Relaxed surfaces of TiV2C3 (Immm)

Miller indices refer to the conventional cell with roughly a = 3.0 Å, b = 4.2 Å, c = 8.9 Å. A slab's termination, or an adsorbate's site, needn't be the most stable one. Unless it was free, the lattice is the bulk crystal's, which may come from another functional.

A (103) slab with H added as an adsorbate (30 C, 1 H, 10 Ti and 20 V atoms), relaxed in r2SCAN with the first 36 atoms held:
61
Lattice="2.1033 6.2993 0 -8.4132 0 0 0 0 23.1449" pbc="T T F"
C -4.207 2.096 6.076
C 0 2.096 6.076
C -6.31 4.218 6.113
C -2.103 4.218 6.113
C -4.207 6.245 6.092
C 0 6.245 6.092
Ti -6.31 2.093 6.17
Ti -2.103 2.093 6.17
V -4.207 4.189 6.277
V 0 4.189 6.277
V -6.31 6.267 6.287
V -2.103 6.267 6.287
C -6.31 2.115 8.222
C -2.103 2.115 8.222
C -4.207 4.165 8.192
C 0 4.165 8.192
C -6.31 6.288 8.2
C -2.103 6.288 8.2
Ti -6.31 0.012 8.273
Ti -2.103 0.012 8.273
V -4.207 2.095 8.262
V 0 2.095 8.262
V -6.31 4.158 8.281
V -2.103 4.158 8.281
C -6.31 0.014 10.346
C -2.103 0.014 10.346
V -6.31 2.087 10.347
C -4.207 2.071 10.299
V -2.103 2.087 10.347
C 0 2.071 10.299
C -6.31 4.192 10.322
Ti -4.207 4.192 10.322
C -2.103 4.192 10.322
Ti 0 4.192 10.322
V -2.103 6.298 10.298
V 2.103 6.298 10.298
C -6.305 2.1 12.444
Ti -4.204 2.078 12.36
C -2.108 2.097 12.448
Ti -0.001 2.082 12.382
V -6.315 4.22 12.358
C -4.205 4.226 12.445
V -2.1 4.227 12.359
C -0.001 4.217 12.449
C -6.31 6.274 12.426
V -4.195 6.292 12.378
C -2.103 6.269 12.415
V -0.011 6.281 12.38
V -6.234 2.113 14.346
V -2.176 2.113 14.35
V -4.204 4.22 14.358
V -0.001 4.246 14.36
C -6.297 4.177 14.535
C -2.114 4.166 14.534
Ti -6.306 6.268 14.456
Ti -2.106 6.278 14.469
C -4.208 2.132 14.558
C -4.197 6.284 14.567
C -0.008 6.28 14.59
C 0.005 2.139 14.71
H 0.009 1.957 15.81

A (103) slab with OH added as an adsorbate (30 C, 1 H, 1 O, 10 Ti and 20 V atoms), relaxed in r2SCAN with the first 36 atoms held:
62
Lattice="2.1033 6.2993 0 -8.4132 0 0 0 0 23.1449" pbc="T T F"
C -4.207 2.096 6.076
C 0 2.096 6.076
C -6.31 4.218 6.113
C -2.103 4.218 6.113
C -4.207 6.245 6.092
C 0 6.245 6.092
Ti -6.31 2.093 6.17
Ti -2.103 2.093 6.17
V -4.207 4.189 6.277
V 0 4.189 6.277
V -6.31 6.267 6.287
V -2.103 6.267 6.287
C -6.31 2.115 8.222
C -2.103 2.115 8.222
C -4.207 4.165 8.192
C 0 4.165 8.192
C -6.31 6.288 8.2
C -2.103 6.288 8.2
Ti -6.31 0.012 8.273
Ti -2.103 0.012 8.273
V -4.207 2.095 8.262
V 0 2.095 8.262
V -6.31 4.158 8.281
V -2.103 4.158 8.281
C -6.31 0.014 10.346
C -2.103 0.014 10.346
V -6.31 2.087 10.347
C -4.207 2.071 10.299
V -2.103 2.087 10.347
C 0 2.071 10.299
C -6.31 4.192 10.322
Ti -4.207 4.192 10.322
C -2.103 4.192 10.322
Ti 0 4.192 10.322
V -2.103 6.298 10.298
V 2.103 6.298 10.298
C -6.312 2.092 12.445
Ti -4.209 2.064 12.366
C -2.101 2.094 12.444
Ti 0.003 2.051 12.393
V -2.085 4.228 12.361
V -6.324 4.257 12.383
C -6.31 6.276 12.435
V -4.295 6.292 12.392
C -2.103 6.262 12.408
V 0.084 6.295 12.392
C -4.209 4.224 12.454
C 0.003 4.221 12.453
V -6.299 2.129 14.357
V -2.113 2.124 14.356
V -4.213 4.207 14.361
V 0.007 4.193 14.37
C -4.206 2.142 14.534
C -6.304 4.164 14.535
C -2.108 4.171 14.507
C -4.196 6.292 14.549
Ti -2.102 6.288 14.451
C -0.001 2.167 14.575
C -0.01 6.29 14.555
Ti -0.001 0.014 14.903
O 0.002 0.031 16.727
H 0.083 0.758 17.345

A (103) slab with OH added as an adsorbate (30 C, 1 H, 1 O, 10 Ti and 20 V atoms), relaxed in r2SCAN with the first 36 atoms held:
62
Lattice="2.1033 6.2993 0 -8.4132 0 0 0 0 23.1449" pbc="T T F"
C -4.207 2.096 6.076
C 0 2.096 6.076
C -6.31 4.218 6.113
C -2.103 4.218 6.113
C -4.207 6.245 6.092
C 0 6.245 6.092
Ti -6.31 2.093 6.17
Ti -2.103 2.093 6.17
V -4.207 4.189 6.277
V 0 4.189 6.277
V -6.31 6.267 6.287
V -2.103 6.267 6.287
C -6.31 2.115 8.222
C -2.103 2.115 8.222
C -4.207 4.165 8.192
C 0 4.165 8.192
C -6.31 6.288 8.2
C -2.103 6.288 8.2
Ti -6.31 0.012 8.273
Ti -2.103 0.012 8.273
V -4.207 2.095 8.262
V 0 2.095 8.262
V -6.31 4.158 8.281
V -2.103 4.158 8.281
C -6.31 0.014 10.346
C -2.103 0.014 10.346
V -6.31 2.087 10.347
C -4.207 2.071 10.299
V -2.103 2.087 10.347
C 0 2.071 10.299
C -6.31 4.192 10.322
Ti -4.207 4.192 10.322
C -2.103 4.192 10.322
Ti 0 4.192 10.322
V -2.103 6.298 10.298
V 2.103 6.298 10.298
C -6.311 2.101 12.445
Ti -4.204 2.077 12.365
C -2.102 2.098 12.442
Ti -0.002 2.108 12.395
V -6.388 4.22 12.362
C -4.208 4.226 12.447
V -2.021 4.222 12.36
C -6.311 6.275 12.423
V -4.228 6.296 12.376
C -2.103 6.267 12.42
V 0.016 6.257 12.396
C 0.001 4.218 12.459
V -4.208 4.205 14.343
V -6.293 2.115 14.357
V -2.12 2.112 14.352
Ti -8.409 0.002 14.475
C -4.207 2.135 14.535
C -6.28 4.165 14.518
C -2.132 4.166 14.513
Ti -2.108 6.291 14.468
C -2.104 0.009 14.559
C 0 2.119 14.567
C -4.205 6.286 14.551
V 0 4.19 14.68
O -0.005 4.21 16.52
H -0.043 3.346 16.942

A (103) slab (30 C, 10 Ti and 20 V atoms), relaxed in r2SCAN with the first 36 atoms held:
60
Lattice="2.1033 6.2993 0 -8.4132 0 0 0 0 23.1449" pbc="T T F"
C -4.207 2.096 6.076
C 0 2.096 6.076
C -6.31 4.218 6.113
C -2.103 4.218 6.113
C -4.207 6.245 6.092
C 0 6.245 6.092
Ti -6.31 2.093 6.17
Ti -2.103 2.093 6.17
V -4.207 4.189 6.277
V 0 4.189 6.277
V -6.31 6.267 6.287
V -2.103 6.267 6.287
C -6.31 2.115 8.222
C -2.103 2.115 8.222
C -4.207 4.165 8.192
C 0 4.165 8.192
C -6.31 6.288 8.2
C -2.103 6.288 8.2
Ti -6.31 0.012 8.273
Ti -2.103 0.012 8.273
V -4.207 2.095 8.262
V 0 2.095 8.262
V -6.31 4.158 8.281
V -2.103 4.158 8.281
C -6.31 0.014 10.346
C -2.103 0.014 10.346
V -6.31 2.087 10.347
C -4.207 2.071 10.299
V -2.103 2.087 10.347
C 0 2.071 10.299
C -6.31 4.192 10.322
Ti -4.207 4.192 10.322
C -2.103 4.192 10.322
Ti 0 4.192 10.322
V -2.103 6.298 10.298
V 2.103 6.298 10.298
C -6.309 2.098 12.447
Ti -4.206 2.075 12.372
C -2.103 2.098 12.447
Ti 0.001 2.074 12.373
V -6.317 4.227 12.365
V -2.097 4.224 12.365
C -6.31 6.271 12.427
V -4.213 6.291 12.385
C -2.104 6.27 12.425
V 0.005 6.288 12.385
C -4.206 4.219 12.456
C 0 4.218 12.454
V -6.309 2.117 14.36
V -2.104 2.117 14.361
V -4.206 4.197 14.37
V 0.001 4.197 14.372
C -6.309 4.168 14.536
C -2.105 4.167 14.534
Ti -6.31 6.293 14.481
Ti -2.103 6.292 14.477
C -4.206 2.14 14.553
C 0 2.141 14.557
C -4.206 6.291 14.57
C 0 6.288 14.573
